Relaxed structures: Pm-3m RbHgF3(110) on F-43m GaSb(110)

1 cell of RbHgF3(110) on 1 of GaSb(110), with [001] along [1-10]; the film is strained by −4.6% and −4.6% in the plane and +5.8% along its normal. The learned potential PET-MAD placed the film on the substrate, for up to three pairs of terminations. DFT then relaxed up to 6 Å on each side of the interface, with the rest of the substrate held and the rest of the film rigid, and the same atoms of each slab alone.

The interface (21 F, 11 Ga, 7 Hg, 7 Rb and 11 Sb atoms), relaxed in r2SCAN+rVV10:
57
Lattice="4.3202 0 0 0 6.1097 0 0 0 60.48" pbc="T T F"
Sb 2.155 1.736 7.241
Ga 4.313 0.458 8.02
Ga 2.165 3.026 9.578
Sb 0.003 4.568 9.706
Ga 0.003 0.015 11.849
Sb 2.163 1.552 11.813
Ga 2.16 3.055 13.995
Sb 0 4.582 13.995
Ga 0 0 16.155
Sb 2.16 1.527 16.155
Ga 2.16 3.055 18.315
Sb 0 4.582 18.315
Ga 0 0 20.475
Sb 2.16 1.527 20.475
Ga 2.16 3.055 22.635
Sb 0 4.582 22.635
Ga 4.32 0.016 24.761
Sb 2.159 1.541 24.837
Sb 4.316 4.569 26.88
Ga 2.156 3.054 27.045
Ga 0.016 0.02 28.971
Sb 2.169 1.529 29.251
F 0.042 4.803 30.225
Hg 2.075 2.661 31.677
F 4.247 2.546 32.536
Rb 4.232 5.824 32.646
F 2.077 4.23 33.277
F 2.077 1.113 33.791
Hg 2.075 5.504 35.253
Rb 4.237 2.438 35.354
F 4.235 5.278 35.506
F 2.076 0.929 36.932
F 2.076 3.984 36.932
Hg 2.076 2.456 38.627
F 4.236 2.456 38.627
Rb 4.236 5.511 38.627
F 2.076 0.929 40.321
F 2.076 3.984 40.321
Rb 4.236 2.456 42.015
Hg 2.076 5.511 42.015
F 4.236 5.511 42.015
F 2.076 0.929 43.71
F 2.076 3.984 43.71
Hg 2.076 2.456 45.404
F 4.236 2.456 45.404
Rb 4.236 5.511 45.404
F 2.076 0.929 47.099
F 2.076 3.984 47.099
Rb 4.234 2.455 48.646
F 4.239 5.741 48.74
Hg 2.079 5.508 48.818
F 2.071 3.682 50.139
F 2.074 0.787 50.698
Rb 4.235 5.311 51.86
Hg 2.078 2.416 52.197
F 4.239 1.844 52.446
F 2.075 4.293 53.152

The strained slab of Pm-3m RbHgF3(110) alone (21 F, 7 Hg and 7 Rb atoms), relaxed in r2SCAN+rVV10:
35
Lattice="4.3202 0 0 0 6.1097 0 0 0 35.84" pbc="T T F"
F 2.086 4.262 6.792
F 4.245 1.842 7.548
Hg 2.085 2.409 7.777
Rb 4.246 5.284 8.054
F 2.087 0.722 9.204
F 2.062 3.662 9.824
Hg 2.077 5.516 11.111
F 4.236 5.726 11.262
Rb 4.23 2.471 11.353
F 2.075 0.933 12.835
F 2.075 3.988 12.835
Hg 2.075 2.46 14.529
F 4.235 2.46 14.529
Rb 4.235 5.515 14.529
F 2.075 0.933 16.224
F 2.075 3.988 16.224
Rb 4.235 2.46 17.918
Hg 2.075 5.515 17.918
F 4.235 5.515 17.918
F 2.075 0.933 19.613
F 2.075 3.988 19.613
Hg 2.075 2.46 21.307
F 4.235 2.46 21.307
Rb 4.235 5.515 21.307
F 2.075 0.933 23.001
F 2.075 3.988 23.001
Rb 4.233 2.459 24.549
F 4.238 5.745 24.642
Hg 2.078 5.512 24.721
F 2.07 3.686 26.042
F 2.073 0.791 26.601
Rb 4.234 5.315 27.763
Hg 2.077 2.42 28.1
F 4.237 1.848 28.349
F 2.074 4.297 29.054
